Relaxed structures from a DFT study of the gas-phase reaction Zr(N(CH3)2)4 + HOSiH2OSiH2OH → Zr(OSiH2OSiH2OH)(N(CH3)2)3 + HN(CH3)2; second reactant: a molecular model of a pair of neighbouring silanols, surface modeled: silica

They can include metastable forms and fragments. Learned potentials proposed many of the starting structures.

A free molecule (8 C, 24 H, 4 N and 1 Zr atoms, singlet), relaxed in ωB97X-D3(BJ):
37
pbc="F F F"
Zr 0.002 0 0
C 0.484 1.145 2.946
H -0.207 0.327 3.206
H 1.412 1.005 3.537
H 0.022 2.095 3.284
N 0.745 1.146 1.525
C 1.644 2.203 1.105
H 2.646 2.11 1.57
H 1.254 3.211 1.352
H 1.792 2.173 0.008
C -1.627 2.251 -1.045
H -1.226 3.258 -1.279
H -2.633 2.178 -1.505
H -1.767 2.206 0.051
N -0.744 1.191 -1.489
C -0.494 1.211 -2.912
H 0.186 0.39 -3.192
H -1.427 1.092 -3.498
H -0.023 2.161 -3.237
C 2.929 -1.186 -0.498
H 3.252 -2.148 -0.05
H 3.203 -0.384 0.205
H 3.523 -1.042 -1.424
N 1.509 -1.16 -0.759
C 1.071 -2.197 -1.673
H -0.025 -2.148 -1.819
H 1.303 -3.214 -1.298
H 1.537 -2.096 -2.674
C -1.08 -2.258 1.598
H 0.017 -2.233 1.738
H -1.539 -2.193 2.605
H -1.33 -3.255 1.181
N -1.505 -1.177 0.731
C -2.929 -1.168 0.482
H -3.195 -0.333 -0.185
H -3.512 -1.054 1.418
H -3.271 -2.106 -0.003

A free molecule (6 C, 23 H, 3 N, 3 O, 2 Si and 1 Zr atoms, singlet), relaxed in ωB97X-D3(BJ):
38
pbc="F F F"
Zr 0.146 0.151 0.442
C -2.061 2.051 1.742
H -1.918 3.149 1.778
H -3.151 1.862 1.707
H -1.674 1.625 2.68
N -1.383 1.46 0.609
C -1.819 1.988 -0.675
H -1.272 1.505 -1.507
H -2.894 1.797 -0.852
H -1.646 3.078 -0.758
C -1.91 -2.073 -0.631
H -2.635 -1.253 -0.513
H -2.053 -2.511 -1.638
H -2.155 -2.858 0.111
N -0.56 -1.57 -0.447
C 0.464 -2.599 -0.584
H 0.307 -3.435 0.123
H 0.499 -3.021 -1.606
H 1.467 -2.177 -0.379
C 1.482 0.8 2.935
H 1.485 1.685 2.269
H 1.001 1.113 3.882
H 2.541 0.557 3.151
N 0.781 -0.307 2.309
C 0.745 -1.51 3.109
H 1.762 -1.882 3.341
H 0.207 -2.307 2.572
H 0.225 -1.344 4.073
O 1.623 0.907 -0.655
Si 2.271 1.771 -1.864
H 1.883 3.2 -1.745
H 3.749 1.639 -1.841
O 1.719 1.229 -3.31
Si 1.001 -0.158 -3.803
H 1.914 -1.295 -3.499
H 0.754 -0.033 -5.255
O -0.446 -0.41 -3.082
H -0.451 -0.822 -2.191

The products' complex (8 C, 30 H, 4 N, 3 O, 2 Si and 1 Zr atoms, singlet), relaxed in ωB97X-D3(BJ):
48
pbc="F F F"
Zr 0.144 0 0.217
C 0.347 2.636 2.252
H -0.746 2.682 2.143
H 0.585 1.875 3.006
H 0.71 3.623 2.591
N 0.927 2.246 0.961
C 0.664 3.252 -0.078
H 1.024 4.255 0.214
H 1.153 2.95 -1.013
H -0.421 3.306 -0.248
C -2.725 0.799 1.257
H -2.296 0.414 2.197
H -3.603 0.171 1.006
H -3.107 1.821 1.461
N -1.735 0.791 0.205
C -2.238 1.276 -1.066
H -1.452 1.229 -1.84
H -3.081 0.663 -1.439
H -2.587 2.327 -1.003
C 2.156 -0.456 2.584
H 2.683 -1.423 2.707
H 2.776 0.161 1.911
H 2.147 0.036 3.579
N 0.829 -0.628 2.041
C 0.003 -1.524 2.823
H -0.181 -1.135 3.845
H -0.981 -1.663 2.343
H 0.458 -2.529 2.926
C -1.717 -2.544 -0.374
H -1.952 -3.213 -1.226
H -2.517 -1.791 -0.309
H -1.753 -3.165 0.545
N -0.431 -1.89 -0.542
C 0.65 -2.858 -0.668
H 1.62 -2.343 -0.774
H 0.526 -3.506 -1.558
H 0.72 -3.519 0.219
O -0.889 -1.099 -3.143
H -0.702 -1.374 -2.199
Si 0.357 -1.083 -4.187
H 1.079 -2.386 -4.181
H -0.181 -0.782 -5.532
O 1.458 0.085 -3.829
Si 2.383 0.45 -2.532
H 2.91 1.824 -2.747
H 3.512 -0.517 -2.455
O 1.542 0.4 -1.153
H 1.933 2.154 1.064

The reactants' complex (8 C, 30 H, 4 N, 3 O, 2 Si and 1 Zr atoms, singlet), relaxed in ωB97X-D3(BJ):
48
pbc="F F F"
Zr 0.175 -0.076 0.245
C 3.268 -0.056 -0.708
H 3.761 -0.803 -1.36
H 4.038 0.309 0.004
H 2.963 0.784 -1.349
N 2.127 -0.616 -0.024
C 2.479 -1.758 0.803
H 1.594 -2.137 1.345
H 2.877 -2.597 0.2
H 3.24 -1.499 1.565
C -0.279 -3 -0.847
H -0.783 -3.474 -1.712
H -0.338 -3.714 -0.002
H 0.779 -2.867 -1.114
N -0.883 -1.716 -0.51
C -2.307 -1.858 -0.251
H -2.507 -2.61 0.538
H -2.743 -0.904 0.084
H -2.866 -2.17 -1.155
C -2.31 1.51 -1.159
H -2.579 2.476 -1.627
H -3.204 1.137 -0.633
H -2.061 0.799 -1.957
N -1.192 1.682 -0.228
C -1.645 2.497 0.905
H -0.841 2.615 1.641
H -1.963 3.5 0.562
H -2.507 2.023 1.405
C -1.35 -0.468 2.974
H -1.201 -1.29 3.703
H -2.139 -0.79 2.276
H -1.74 0.403 3.538
N -0.132 -0.149 2.266
C 0.916 0.31 3.156
H 1.171 -0.454 3.919
H 0.624 1.233 3.696
H 1.835 0.535 2.592
O 1.102 2.162 0.35
H 2.052 2.31 0.307
Si 0.326 2.492 -1.157
H -0.604 3.593 -1.586
H 1.578 3.098 -1.77
O 0.454 0.978 -1.929
Si 0.458 0.158 -3.356
H 1.789 -0.48 -3.501
H 0.196 1.092 -4.475
O -0.746 -0.943 -3.292
H -0.884 -1.264 -2.371
